Relaxed structures from a DFT study of these cases:
- tris(dimethylamino)(methyl)silane adsorbed on bare W(110)
- the reaction SiMe(NMe2)3 → SiMe(NMe2)2* + NMe2* (SiMe(NMe2)3 = tris(dimethylamino)(methyl)silane) on bare W(110)
- the reaction SiMe(NMe2)3 → C7H20N3Si* + H* (by C-H scission; SiMe(NMe2)3 = tris(dimethylamino)(methyl)silane) on bare W(110)

They can include metastable forms and reference structures, such as a clean host or a free molecule. Learned potentials proposed many of the starting structures, and made any amorphous part.

A slab (C7H21N3SiW64), relaxed in r2SCAN+rVV10 with the first 32 atoms held:
96
Lattice="10.9511 0 0 -3.6504 10.3248 0 0 0 27.5" pbc="T T F"
W 0.913 1.291 6
W 3.65 1.291 6
W 6.388 1.291 6
W 9.126 1.291 6
W 0 3.872 6
W 2.738 3.872 6
W 5.476 3.872 6
W 8.213 3.872 6
W -0.913 6.453 6
W 1.825 6.453 6
W 4.563 6.453 6
W 7.301 6.453 6
W -1.825 9.034 6
W 0.913 9.034 6
W 3.65 9.034 6
W 6.388 9.034 6
W 0 0 8.235
W 2.738 0 8.235
W 5.476 0 8.235
W 8.213 0 8.235
W -0.913 2.581 8.235
W 1.825 2.581 8.235
W 4.563 2.581 8.235
W 7.301 2.581 8.235
W -1.825 5.162 8.235
W 0.913 5.162 8.235
W 3.65 5.162 8.235
W 6.388 5.162 8.235
W -2.738 7.744 8.235
W 0 7.744 8.235
W 2.738 7.744 8.235
W 5.476 7.744 8.235
W 0.912 1.289 10.479
W 3.651 1.289 10.464
W 6.389 1.292 10.468
W 9.126 1.292 10.481
W -0.001 3.873 10.473
W 2.736 3.874 10.473
W 5.463 3.883 10.482
W 8.212 3.873 10.475
W 1.842 6.443 10.497
W -0.911 6.454 10.471
W 4.546 6.46 10.492
W 7.302 6.452 10.469
W -1.826 9.035 10.474
W 0.928 9.022 10.48
W 3.649 9.031 10.473
W 6.391 9.036 10.472
W 5.48 0.009 12.613
W 8.215 0.014 12.629
W 1.815 2.562 12.616
W 4.561 2.556 12.611
W 7.303 2.581 12.641
W 10.032 2.581 12.647
W 0.908 5.146 12.637
W 6.411 5.165 12.629
W 9.122 5.161 12.632
W -0.013 7.746 12.609
W -2.732 7.751 12.642
W 5.497 7.772 12.598
W -0.916 10.322 12.637
W 0.005 0 12.65
W 3.646 5.155 12.758
W 2.747 7.746 12.79
H 6.006 4.712 14.947
H 0.474 5.6 14.909
N 3.924 5.052 15.106
H 4.498 3.02 15.236
N 2.693 7.786 15.21
H 2.748 3.28 15.32
H 5.57 6.416 15.253
H 0.549 7.906 15.279
H 3.651 9.657 15.272
H 1.395 9.448 15.382
C 5.317 5.385 15.494
H 4.754 8.306 15.486
C 3.711 3.674 15.636
C 1.424 8.404 15.702
C 3.762 8.676 15.742
C 1.005 5.396 15.856
Si 2.712 6.12 15.923
H 0.978 4.319 16.018
H 5.487 5.189 16.558
H 0.371 5.869 16.611
H 3.788 3.667 16.733
H 1.376 8.361 16.8
H 3.663 8.79 16.826
H 4.997 7.191 17.477
N 3.124 6.201 17.604
H 1.455 5.058 18.233
C 4.322 6.762 18.21
C 2.314 5.579 18.643
H 4.874 5.989 18.762
H 4.061 7.55 18.93
H 2.91 4.849 19.206
H 1.952 6.328 19.36

A slab (C7H21N3SiW64), relaxed in r2SCAN+rVV10 with the first 32 atoms held:
96
Lattice="10.9511 0 0 -3.6504 10.3248 0 0 0 27.5" pbc="T T F"
W 0.913 1.291 6
W 3.65 1.291 6
W 6.388 1.291 6
W 9.126 1.291 6
W 0 3.872 6
W 2.738 3.872 6
W 5.476 3.872 6
W 8.213 3.872 6
W -0.913 6.453 6
W 1.825 6.453 6
W 4.563 6.453 6
W 7.301 6.453 6
W -1.825 9.034 6
W 0.913 9.034 6
W 3.65 9.034 6
W 6.388 9.034 6
W 0 0 8.235
W 2.738 0 8.235
W 5.476 0 8.235
W 8.213 0 8.235
W -0.913 2.581 8.235
W 1.825 2.581 8.235
W 4.563 2.581 8.235
W 7.301 2.581 8.235
W -1.825 5.162 8.235
W 0.913 5.162 8.235
W 3.65 5.162 8.235
W 6.388 5.162 8.235
W -2.738 7.744 8.235
W 0 7.744 8.235
W 2.738 7.744 8.235
W 5.476 7.744 8.235
W 0.91 1.289 10.474
W 3.651 1.291 10.471
W 6.373 1.303 10.479
W 9.127 1.29 10.468
W -0.002 3.872 10.464
W 2.756 3.862 10.488
W 5.457 3.883 10.5
W 8.196 3.882 10.481
W 1.838 6.444 10.48
W 4.579 6.438 10.489
W -0.91 6.452 10.47
W 7.301 6.451 10.471
W -1.824 9.034 10.479
W 0.915 9.032 10.47
W 3.65 9.034 10.464
W 6.388 9.038 10.473
W -0.001 0.003 12.646
W 8.219 0.007 12.632
W 1.804 2.559 12.601
W 7.316 2.571 12.596
W 10.034 2.573 12.634
W -1.815 5.173 12.62
W 0.883 5.156 12.615
W -2.726 7.748 12.622
W 0.003 7.742 12.643
W 2.735 7.771 12.617
W 5.487 7.775 12.602
W -0.91 10.316 12.629
W 1.82 10.312 12.613
W 4.551 2.573 12.796
W 3.646 5.164 12.758
W 6.396 5.175 12.792
N 3.321 5.358 15.031
H 6.774 1.991 15.148
N 4.692 2.51 15.104
H 1.846 3.812 15.14
N 6.464 5.176 15.102
H 1.232 5.461 15.18
H 5.877 7.24 15.193
H 4.143 7.327 15.209
H 7.753 3.476 15.33
H 2.391 7.221 15.257
H 5.665 0.676 15.42
H 2.579 2.252 15.391
Si 4.829 4.342 15.355
H 3.546 0.805 15.512
C 2.045 4.802 15.532
H 8.528 5.033 15.461
H 7.572 6.919 15.457
C 5.839 1.736 15.639
C 3.321 6.732 15.586
C 7.62 4.476 15.722
C 6.566 6.547 15.668
C 3.522 1.869 15.764
H 2.013 4.792 16.629
H 5.933 1.863 16.725
H 3.331 6.72 16.683
H 7.521 4.452 16.814
H 6.403 6.544 16.752
H 3.573 1.984 16.852
C 4.777 4.371 17.263
H 3.821 4.01 17.647
H 5.551 3.751 17.719
H 4.909 5.379 17.661

A slab (C7H21N3SiW64), relaxed in r2SCAN+rVV10 with the first 32 atoms held:
96
Lattice="10.9511 0 0 -3.6504 10.3248 0 0 0 27.5" pbc="T T F"
W 0.913 1.291 6
W 3.65 1.291 6
W 6.388 1.291 6
W 9.126 1.291 6
W 0 3.872 6
W 2.738 3.872 6
W 5.476 3.872 6
W 8.213 3.872 6
W -0.913 6.453 6
W 1.825 6.453 6
W 4.563 6.453 6
W 7.301 6.453 6
W -1.825 9.034 6
W 0.913 9.034 6
W 3.65 9.034 6
W 6.388 9.034 6
W 0 0 8.235
W 2.738 0 8.235
W 5.476 0 8.235
W 8.213 0 8.235
W -0.913 2.581 8.235
W 1.825 2.581 8.235
W 4.563 2.581 8.235
W 7.301 2.581 8.235
W -1.825 5.162 8.235
W 0.913 5.162 8.235
W 3.65 5.162 8.235
W 6.388 5.162 8.235
W -2.738 7.744 8.235
W 0 7.744 8.235
W 2.738 7.744 8.235
W 5.476 7.744 8.235
W 0.912 1.287 10.476
W 3.652 1.29 10.472
W 6.387 1.292 10.473
W 9.125 1.292 10.48
W 0.001 3.874 10.473
W 2.733 3.88 10.485
W 5.461 3.882 10.485
W 8.21 3.873 10.473
W -0.905 6.45 10.476
W 1.842 6.442 10.496
W 4.56 6.449 10.481
W 7.304 6.453 10.468
W -1.825 9.033 10.477
W 0.912 9.032 10.475
W 3.647 9.034 10.471
W 6.39 9.036 10.475
W 5.477 0.006 12.632
W 8.213 0.011 12.64
W 1.812 2.545 12.605
W 4.552 2.559 12.624
W 7.298 2.571 12.639
W 10.023 2.567 12.631
W 6.405 5.166 12.636
W 9.113 5.157 12.618
W -2.725 7.749 12.641
W -0.003 7.756 12.625
W 2.758 7.765 12.645
W 5.496 7.774 12.6
W -0.913 10.315 12.649
W 0.903 5.146 12.683
W -3.647 10.323 12.651
W 3.655 5.171 12.77
H 6.124 4.73 14.839
H 0.171 5.512 14.775
H 1.412 4.19 14.879
H 2.541 8.143 15.045
H 4.648 2.991 15.145
N 4.047 5.025 15.22
H 5.661 6.438 15.205
C 5.469 5.394 15.448
C 0.757 4.839 15.475
H 4.242 8.256 15.525
H 2.94 3.22 15.569
C 3.94 3.622 15.706
C 3.262 7.903 15.847
H -0.004 4.19 15.924
Si 3.11 6.123 16.344
H 5.771 5.2 16.486
N 1.485 5.584 16.45
H 0.03 7.104 16.742
H 2.944 8.528 16.69
H 4.221 3.555 16.764
C 0.603 6.363 17.314
H 5.067 7.61 17.722
H -0.108 5.7 17.82
N 3.736 5.995 17.94
H 1.183 6.885 18.077
H 2.529 4.373 18.483
C 4.77 6.866 18.461
H 5.669 6.3 18.743
C 3.333 4.983 18.894
H 4.169 4.322 19.164
H 4.424 7.398 19.357
H 2.972 5.445 19.823

A slab (C7H21N3SiW64), relaxed in r2SCAN+rVV10 with the first 32 atoms held:
96
Lattice="10.9511 0 0 -3.6504 10.3248 0 0 0 27.5" pbc="T T F"
W 0.913 1.291 6
W 3.65 1.291 6
W 6.388 1.291 6
W 9.126 1.291 6
W 0 3.872 6
W 2.738 3.872 6
W 5.476 3.872 6
W 8.213 3.872 6
W -0.913 6.453 6
W 1.825 6.453 6
W 4.563 6.453 6
W 7.301 6.453 6
W -1.825 9.034 6
W 0.913 9.034 6
W 3.65 9.034 6
W 6.388 9.034 6
W 0 0 8.235
W 2.738 0 8.235
W 5.476 0 8.235
W 8.213 0 8.235
W -0.913 2.581 8.235
W 1.825 2.581 8.235
W 4.563 2.581 8.235
W 7.301 2.581 8.235
W -1.825 5.162 8.235
W 0.913 5.162 8.235
W 3.65 5.162 8.235
W 6.388 5.162 8.235
W -2.738 7.744 8.235
W 0 7.744 8.235
W 2.738 7.744 8.235
W 5.476 7.744 8.235
W 0.911 1.294 10.477
W 3.651 1.289 10.479
W 6.389 1.289 10.469
W 9.125 1.291 10.466
W -0.002 3.872 10.474
W 2.733 3.871 10.47
W 5.479 3.875 10.474
W 8.199 3.886 10.484
W 4.582 6.448 10.497
W -0.917 6.453 10.474
W 1.823 6.454 10.468
W 7.286 6.463 10.501
W -1.823 9.035 10.471
W 0.918 9.032 10.474
W 3.665 9.023 10.483
W 6.391 9.029 10.48
W 0.009 0.03 12.61
W 2.751 0.008 12.634
W 5.481 0.002 12.641
W 8.225 0.021 12.617
W -0.913 2.588 12.643
W 1.815 2.581 12.647
W 4.561 2.565 12.625
W 7.297 2.569 12.615
W 3.619 5.129 12.589
W -1.818 5.159 12.618
W 0.9 5.156 12.642
W 0.014 7.748 12.623
W 2.719 7.742 12.636
W -2.721 7.763 12.652
W 6.366 5.143 12.793
W 5.476 7.741 12.758
H 7.909 8.423 14.741
H 3.096 8.247 14.865
H 5.223 3.134 15.13
N 6.235 4.985 15.217
H 3.421 6.513 15.2
H -1.595 7.432 15.187
N 5.143 7.797 15.188
H 7.515 3.302 15.326
H 4.143 4.519 15.334
H 4.664 9.848 15.307
H 8.358 4.852 15.436
C 3.704 7.532 15.458
H 6.387 9.513 15.509
C 5.107 4.103 15.63
C -2.442 8.012 15.582
C 7.461 4.314 15.741
C 5.391 9.156 15.75
Si 6.144 6.583 16.075
H -2.037 8.902 16.083
N 7.668 7.24 16.463
H 3.447 7.733 16.505
H 5.115 3.93 16.711
H 7.43 4.237 16.839
H 5.25 9.162 16.84
H -1.667 6.233 17.383
H 4.267 5.946 17.616
C 8.411 6.843 17.65
C 5.305 6.259 17.721
H -2.178 7.732 18.178
H 5.811 5.478 18.291
H 7.795 6.271 18.34
H 5.325 7.168 18.326

A slab (C7H21N3SiW64), relaxed in r2SCAN+rVV10 with the first 32 atoms held:
96
Lattice="10.9511 0 0 -3.6504 10.3248 0 0 0 27.5" pbc="T T F"
W 0.913 1.291 6
W 3.65 1.291 6
W 6.388 1.291 6
W 9.126 1.291 6
W 0 3.872 6
W 2.738 3.872 6
W 5.476 3.872 6
W 8.213 3.872 6
W -0.913 6.453 6
W 1.825 6.453 6
W 4.563 6.453 6
W 7.301 6.453 6
W -1.825 9.034 6
W 0.913 9.034 6
W 3.65 9.034 6
W 6.388 9.034 6
W 0 0 8.235
W 2.738 0 8.235
W 5.476 0 8.235
W 8.213 0 8.235
W -0.913 2.581 8.235
W 1.825 2.581 8.235
W 4.563 2.581 8.235
W 7.301 2.581 8.235
W -1.825 5.162 8.235
W 0.913 5.162 8.235
W 3.65 5.162 8.235
W 6.388 5.162 8.235
W -2.738 7.744 8.235
W 0 7.744 8.235
W 2.738 7.744 8.235
W 5.476 7.744 8.235
W 0.908 1.286 10.461
W 3.651 1.29 10.471
W 6.371 1.299 10.486
W 9.123 1.289 10.468
W -0.01 3.88 10.477
W 2.733 3.864 10.472
W 5.466 3.879 10.487
W 8.19 3.883 10.488
W -0.903 6.441 10.488
W 1.839 6.449 10.469
W 7.312 6.441 10.485
W 4.586 6.453 10.473
W -1.825 9.032 10.466
W 0.917 9.035 10.471
W 3.655 9.036 10.469
W 6.388 9.038 10.475
W 10.025 2.547 12.602
W 1.802 2.564 12.597
W 7.302 2.581 12.615
W 3.606 5.157 12.647
W 2.747 7.734 12.627
W -2.721 7.764 12.613
W 0.011 7.779 12.613
W 5.468 7.758 12.618
W -3.647 10.315 12.63
W -0.919 10.323 12.617
W 1.832 10.314 12.627
W 4.55 10.323 12.637
W 0.9 5.133 12.726
W -1.792 5.203 12.738
W 4.565 2.56 12.779
W 6.439 5.165 12.784
N -0.405 5.192 14.497
H -0.36 7.322 14.814
H -0.553 3.088 14.901
Si 4.547 4.487 14.874
N 4.584 2.643 15.071
N 6.209 5.266 15.073
H 5.224 7.161 15.111
H 6.629 2.098 15.279
H 2.465 2.674 15.263
C -0.341 4.039 15.41
C -0.258 6.372 15.365
H 6.983 7.202 15.391
H 3.223 1.089 15.48
H 7.605 3.714 15.455
C 6.064 6.644 15.594
H 5.477 0.845 15.681
C 3.33 2.157 15.688
C 5.669 1.921 15.757
H 0.655 3.944 15.859
C 7.275 4.654 15.883
H 8.13 5.333 15.876
H 0.716 6.368 15.866
H -1.048 6.406 16.129
H -1.068 4.147 16.224
C 3.635 5.071 16.432
H 3.515 6.154 16.406
H 2.637 4.639 16.481
H 5.876 6.635 16.675
H 5.719 2.2 16.818
H 3.343 2.321 16.773
H 6.949 4.509 16.922
H 4.173 4.8 17.349

A slab (C7H21N3SiW64), relaxed in r2SCAN+rVV10 with the first 32 atoms held:
96
Lattice="10.9511 0 0 -3.6504 10.3248 0 0 0 27.5" pbc="T T F"
W 0.913 1.291 6
W 3.65 1.291 6
W 6.388 1.291 6
W 9.126 1.291 6
W 0 3.872 6
W 2.738 3.872 6
W 5.476 3.872 6
W 8.213 3.872 6
W -0.913 6.453 6
W 1.825 6.453 6
W 4.563 6.453 6
W 7.301 6.453 6
W -1.825 9.034 6
W 0.913 9.034 6
W 3.65 9.034 6
W 6.388 9.034 6
W 0 0 8.235
W 2.738 0 8.235
W 5.476 0 8.235
W 8.213 0 8.235
W -0.913 2.581 8.235
W 1.825 2.581 8.235
W 4.563 2.581 8.235
W 7.301 2.581 8.235
W -1.825 5.162 8.235
W 0.913 5.162 8.235
W 3.65 5.162 8.235
W 6.388 5.162 8.235
W -2.738 7.744 8.235
W 0 7.744 8.235
W 2.738 7.744 8.235
W 5.476 7.744 8.235
W 0.918 1.287 10.476
W 3.65 1.287 10.465
W 6.384 1.297 10.47
W 9.126 1.29 10.478
W -0.005 3.853 10.458
W 2.728 3.877 10.483
W 5.456 3.886 10.483
W 8.206 3.873 10.479
W -0.906 6.45 10.485
W 1.833 6.446 10.501
W 4.548 6.46 10.483
W 7.297 6.456 10.465
W -1.813 9.028 10.48
W 0.923 9.025 10.486
W 3.653 9.039 10.465
W 6.397 9.037 10.468
W 0.009 0.001 12.64
W 5.478 0.036 12.623
W 8.235 0.03 12.601
W -0.899 2.571 12.642
W 1.814 2.58 12.621
W 4.56 2.578 12.615
W 6.353 5.183 12.631
W 9.064 5.153 12.629
W 8.2 7.723 12.644
W 5.501 7.756 12.62
W -0.908 10.299 12.638
W 7.285 2.586 12.669
W 0.91 5.169 12.677
W -0.04 7.708 12.683
W 2.788 7.805 12.711
W 3.624 5.146 12.786
H 8.781 3.474 13.753
C 0.577 6.222 14.647
H 0.088 7.239 14.764
H 4.996 7.591 15.032
N 2.89 7.954 15.062
H 1.635 3.734 15.237
N 3.338 5.038 15.18
H -0.155 5.586 15.158
H 2.383 9.997 15.228
H 3.206 2.926 15.306
H 4.514 9.278 15.272
H 1.004 8.909 15.444
H 5.184 4.085 15.463
C 4.266 8.243 15.523
H 5.29 5.832 15.58
Si 2.178 6.376 15.559
C 2.645 3.799 15.652
C 2.061 9.039 15.662
C 4.673 4.976 15.835
H 4.36 8.123 16.61
H 2.589 3.791 16.747
H 2.215 9.077 16.747
H 4.574 4.887 16.922
H -0.222 6.481 17.063
N 1.877 6.397 17.259
C 0.547 6.53 17.83
H 3.89 6.496 17.894
C 2.882 6.507 18.3
H 0.44 7.489 18.357
H 0.355 5.73 18.558
H 2.761 7.443 18.865
H 2.8 5.681 19.02
